Relaxed structures from a DFT study of pyrrole adsorbed on bare NiAl(110)

They can include metastable forms and reference structures, such as a clean host or a free molecule. Learned potentials proposed many of the starting structures, and made any amorphous part.

A slab (Al32C4H5NNi32), relaxed in r2SCAN+rVV10 with the first 32 atoms held:
74
Lattice="11.4299 0 0 -5.7149 8.0822 0 0 0 27" pbc="T T F"
Al 1.429 0 5
Al 4.286 0 5
Al 7.144 0 5
Al 10.001 0 5
Ni 0 2.021 5
Ni 2.857 2.021 5
Ni 5.715 2.021 5
Ni 8.572 2.021 5
Al -1.429 4.041 5
Al 1.429 4.041 5
Al 4.286 4.041 5
Al 7.144 4.041 5
Ni -2.857 6.062 5
Ni 0 6.062 5
Ni 2.857 6.062 5
Ni 5.715 6.062 5
Ni 0 0 7.021
Ni 2.857 0 7.021
Ni 5.715 0 7.021
Ni 8.572 0 7.021
Al -1.429 2.021 7.021
Al 1.429 2.021 7.021
Al 4.286 2.021 7.021
Al 7.144 2.021 7.021
Ni -2.857 4.041 7.021
Ni 0 4.041 7.021
Ni 2.857 4.041 7.021
Ni 5.715 4.041 7.021
Al -4.286 6.062 7.021
Al -1.429 6.062 7.021
Al 1.429 6.062 7.021
Al 4.286 6.062 7.021
Al 1.427 0.001 9.04
Al 10.001 0.001 9.04
Ni -0.001 2.02 9.015
Ni 2.862 2.021 9.02
Ni 5.714 2.021 9.032
Ni 8.568 2.021 9.018
Al -1.428 4.04 9.042
Al 1.428 4.04 9.04
Al 4.283 4.043 9.039
Al 7.145 4.042 9.039
Ni -2.856 6.062 9.008
Ni 0.001 6.056 9.009
Ni 2.855 6.062 9.009
Ni 5.714 6.062 9.012
Al -1.428 8.081 9.041
Al 1.427 8.081 9.041
Ni -0.001 0.001 10.949
Ni 2.857 0.001 10.941
Ni 5.715 0.008 10.944
Ni 8.571 0.004 10.943
Ni -2.858 4.042 10.947
Ni 0 4.043 10.95
Ni 2.855 4.04 10.944
Ni 5.715 4.043 10.937
Al -1.429 2.021 11.136
Al 1.426 2.021 11.134
Al -4.284 6.064 11.129
Al -1.429 6.063 11.133
Al 1.43 6.063 11.136
Al 4.281 6.065 11.128
Al 4.279 2.023 11.177
Al 7.148 2.023 11.168
H 5.663 4.411 14.046
H 4.233 0.477 14.239
C 4.897 1.326 14.223
C 6.747 2.613 14.231
C 4.51 2.651 14.17
H 3.532 3.104 14.151
N 5.642 3.416 14.201
H 6.947 0.431 14.307
C 6.314 1.302 14.261
H 7.739 3.032 14.254

A slab (Al32C4H5NNi32), relaxed in r2SCAN+rVV10 with the first 32 atoms held:
74
Lattice="11.4299 0 0 -5.7149 8.0822 0 0 0 27" pbc="T T F"
Al 1.429 0 5
Al 4.286 0 5
Al 7.144 0 5
Al 10.001 0 5
Ni 0 2.021 5
Ni 2.857 2.021 5
Ni 5.715 2.021 5
Ni 8.572 2.021 5
Al -1.429 4.041 5
Al 1.429 4.041 5
Al 4.286 4.041 5
Al 7.144 4.041 5
Ni -2.857 6.062 5
Ni 0 6.062 5
Ni 2.857 6.062 5
Ni 5.715 6.062 5
Ni 0 0 7.021
Ni 2.857 0 7.021
Ni 5.715 0 7.021
Ni 8.572 0 7.021
Al -1.429 2.021 7.021
Al 1.429 2.021 7.021
Al 4.286 2.021 7.021
Al 7.144 2.021 7.021
Ni -2.857 4.041 7.021
Ni 0 4.041 7.021
Ni 2.857 4.041 7.021
Ni 5.715 4.041 7.021
Al -4.286 6.062 7.021
Al -1.429 6.062 7.021
Al 1.429 6.062 7.021
Al 4.286 6.062 7.021
Al 1.43 0 9.04
Al 4.285 0 9.039
Al 7.144 0.002 9.041
Al 10 0.001 9.04
Ni -0.003 2.02 9.007
Ni 2.858 2.021 9.012
Ni 5.717 2.021 9.009
Ni 8.572 2.027 9.009
Al -1.43 4.043 9.041
Al 1.427 4.04 9.039
Al 4.288 4.04 9.038
Al 7.144 4.043 9.041
Ni -2.858 6.062 9.015
Ni 0.005 6.062 9.02
Ni 2.857 6.062 9.033
Ni 5.711 6.061 9.018
Ni 2.858 0 10.949
Ni -0.001 4.042 10.945
Ni 2.857 4.039 10.937
Ni 5.715 4.042 10.946
Ni 8.572 4.04 10.95
Ni -0.001 8.08 10.941
Ni 2.858 8.075 10.944
Ni 5.713 8.081 10.943
Al -1.429 2.02 11.134
Al 1.425 2.018 11.127
Al 4.29 2.018 11.13
Al 7.142 2.02 11.134
Al -4.286 6.062 11.136
Al -1.432 6.062 11.134
Al 1.423 6.061 11.177
Al 4.292 6.059 11.169
H 2.801 3.673 14.045
N 2.793 4.668 14.199
H 0.687 5.005 14.159
H 4.896 5.027 14.241
C 1.67 5.446 14.173
C 3.909 5.458 14.222
C 2.074 6.768 14.222
H 1.419 7.623 14.241
C 3.491 6.774 14.254
H 4.134 7.638 14.295

A slab (Al32C4H5NNi32), relaxed in r2SCAN+rVV10 with the first 32 atoms held:
74
Lattice="11.4299 0 0 -5.7149 8.0822 0 0 0 27" pbc="T T F"
Al 1.429 0 5
Al 4.286 0 5
Al 7.144 0 5
Al 10.001 0 5
Ni 0 2.021 5
Ni 2.857 2.021 5
Ni 5.715 2.021 5
Ni 8.572 2.021 5
Al -1.429 4.041 5
Al 1.429 4.041 5
Al 4.286 4.041 5
Al 7.144 4.041 5
Ni -2.857 6.062 5
Ni 0 6.062 5
Ni 2.857 6.062 5
Ni 5.715 6.062 5
Ni 0 0 7.021
Ni 2.857 0 7.021
Ni 5.715 0 7.021
Ni 8.572 0 7.021
Al -1.429 2.021 7.021
Al 1.429 2.021 7.021
Al 4.286 2.021 7.021
Al 7.144 2.021 7.021
Ni -2.857 4.041 7.021
Ni 0 4.041 7.021
Ni 2.857 4.041 7.021
Ni 5.715 4.041 7.021
Al -4.286 6.062 7.021
Al -1.429 6.062 7.021
Al 1.429 6.062 7.021
Al 4.286 6.062 7.021
Al 1.427 0.002 9.041
Al 4.284 -0.001 9.039
Al 7.146 0 9.039
Al 10.001 0.002 9.041
Ni -0.001 2.021 9.015
Ni 2.862 2.021 9.02
Ni 5.714 2.021 9.032
Ni 8.569 2.021 9.018
Al -1.428 4.041 9.041
Al 1.428 4.041 9.039
Al 4.287 4.044 9.041
Al 7.142 4.043 9.04
Ni -2.86 6.061 9.007
Ni 0.001 6.062 9.012
Ni 2.859 6.062 9.01
Ni 5.714 6.068 9.009
Ni 2.856 0.001 10.945
Ni 8.573 0.001 10.946
Ni 0 4.041 10.949
Ni 2.856 4.039 10.941
Ni 5.716 4.034 10.944
Ni 8.571 4.04 10.943
Ni 0 8.081 10.938
Ni 5.715 8.081 10.95
Al -1.429 2.021 11.136
Al 1.426 2.022 11.134
Al -4.286 6.062 11.134
Al -1.432 6.059 11.127
Al 1.432 6.059 11.13
Al 4.284 6.061 11.134
Al 4.28 2.02 11.177
Al 7.149 2.018 11.168
H -0.1 7.72 14.046
N 5.623 0.632 14.201
H 3.523 1.003 14.154
C 4.513 1.428 14.171
C 6.751 1.404 14.231
C 4.939 2.743 14.224
H 4.299 3.611 14.241
H 7.731 0.956 14.252
C 6.355 2.726 14.262
H 7.013 3.579 14.307

A slab (Al32C4H5NNi32), relaxed in rev-vdW-DF2 with the first 32 atoms held:
74
Lattice="11.5225 0 0 -5.7612 8.1476 0 0 0 27.2187" pbc="T T F"
Al 1.441 0 5.04
Al 4.321 0 5.04
Al 7.202 0 5.04
Al 10.082 0 5.04
Ni 0 2.037 5.04
Ni 2.88 2.037 5.04
Ni 5.761 2.037 5.04
Ni 8.641 2.037 5.04
Al -1.441 4.074 5.04
Al 1.441 4.074 5.04
Al 4.321 4.074 5.04
Al 7.202 4.074 5.04
Ni -2.88 6.111 5.04
Ni 0 6.111 5.04
Ni 2.88 6.111 5.04
Ni 5.761 6.111 5.04
Ni 0 0 7.078
Ni 2.88 0 7.078
Ni 5.761 0 7.078
Ni 8.641 0 7.078
Al -1.441 2.037 7.078
Al 1.441 2.037 7.078
Al 4.321 2.037 7.078
Al 7.202 2.037 7.078
Ni -2.88 4.074 7.078
Ni 0 4.074 7.078
Ni 2.88 4.074 7.078
Ni 5.761 4.074 7.078
Al -4.321 6.111 7.078
Al -1.441 6.111 7.078
Al 1.441 6.111 7.078
Al 4.321 6.111 7.078
Al 1.442 0 9.116
Al 4.32 0 9.115
Al 7.201 0.002 9.116
Al 10.082 0.001 9.116
Ni -0.002 2.037 9.076
Ni 2.882 2.038 9.082
Ni 5.763 2.037 9.079
Ni 8.641 2.042 9.078
Al -1.443 4.075 9.116
Al 1.438 4.074 9.115
Al 4.325 4.074 9.113
Al 7.202 4.075 9.118
Ni -2.881 6.111 9.084
Ni 0.004 6.111 9.089
Ni 2.88 6.111 9.1
Ni 5.759 6.111 9.087
Ni 0 0 11.036
Ni 2.881 0 11.042
Ni -0.003 4.074 11.037
Ni 2.883 4.071 11.027
Ni 5.761 4.075 11.041
Ni 8.642 4.072 11.044
Ni 0 8.145 11.034
Ni 2.88 8.142 11.034
Al -1.44 2.036 11.233
Al 1.438 2.035 11.228
Al 4.325 2.034 11.23
Al 7.199 2.036 11.235
Al -4.321 6.111 11.236
Al -1.442 6.111 11.235
Al 1.437 6.109 11.281
Al 4.326 6.11 11.268
H 3.054 3.759 14.135
H 0.784 4.843 14.244
N 2.926 4.753 14.306
C 1.717 5.397 14.277
C 3.948 5.672 14.342
C 1.965 6.763 14.34
H 4.986 5.357 14.374
C 3.375 6.934 14.383
H 1.211 7.543 14.362
H 3.917 7.873 14.433

A slab (Al32C4H5NNi32), relaxed in vdW-DF2 with the first 32 atoms held:
74
Lattice="11.7522 0 0 -5.8761 8.3101 0 0 0 27.7614" pbc="T T F"
Al 1.469 0 5.141
Al 4.407 0 5.141
Al 7.346 0 5.141
Al 10.283 0 5.141
Ni 0 2.078 5.141
Ni 2.938 2.078 5.141
Ni 5.876 2.078 5.141
Ni 8.814 2.078 5.141
Al -1.469 4.155 5.141
Al 1.469 4.155 5.141
Al 4.407 4.155 5.141
Al 7.346 4.155 5.141
Ni -2.938 6.233 5.141
Ni 0 6.233 5.141
Ni 2.938 6.233 5.141
Ni 5.876 6.233 5.141
Ni 0 0 7.219
Ni 2.938 0 7.219
Ni 5.876 0 7.219
Ni 8.814 0 7.219
Al -1.469 2.078 7.219
Al 1.469 2.078 7.219
Al 4.407 2.078 7.219
Al 7.346 2.078 7.219
Ni -2.938 4.155 7.219
Ni 0 4.155 7.219
Ni 2.938 4.155 7.219
Ni 5.876 4.155 7.219
Al -4.407 6.233 7.219
Al -1.469 6.233 7.219
Al 1.469 6.233 7.219
Al 4.407 6.233 7.219
Ni -0.002 2.076 9.249
Al 1.47 -0.001 9.312
Al 4.405 -0.001 9.31
Al 7.344 0 9.31
Al 10.283 0 9.31
Ni 2.938 2.077 9.252
Ni 5.877 2.078 9.251
Ni 8.813 2.08 9.251
Al -1.471 4.155 9.312
Al 1.467 4.154 9.31
Al 4.409 4.155 9.309
Al 7.345 4.155 9.313
Ni -2.939 6.232 9.254
Ni 0 6.232 9.254
Ni 2.938 6.232 9.257
Ni 5.875 6.232 9.254
Ni -0.002 4.155 11.279
Ni 2.938 4.153 11.272
Ni 5.875 4.155 11.282
Ni 8.813 4.153 11.284
Ni -2.938 8.309 11.282
Ni -0.001 8.308 11.276
Ni 2.938 8.306 11.274
Ni 5.874 8.308 11.278
Al 1.467 2.075 11.464
Al 4.409 2.075 11.467
Al 7.343 2.076 11.472
Al 10.283 2.076 11.472
Al -1.471 6.232 11.47
Al 1.465 6.232 11.491
Al 4.407 6.231 11.489
Al 7.344 6.232 11.473
H 2.906 3.79 14.735
H 0.69 4.989 14.821
N 2.827 4.783 14.89
C 1.639 5.492 14.891
H 4.91 5.3 14.995
C 3.895 5.659 14.983
C 1.955 6.838 15.009
C 3.378 6.942 15.068
H 1.246 7.648 15.051
H 3.955 7.848 15.159
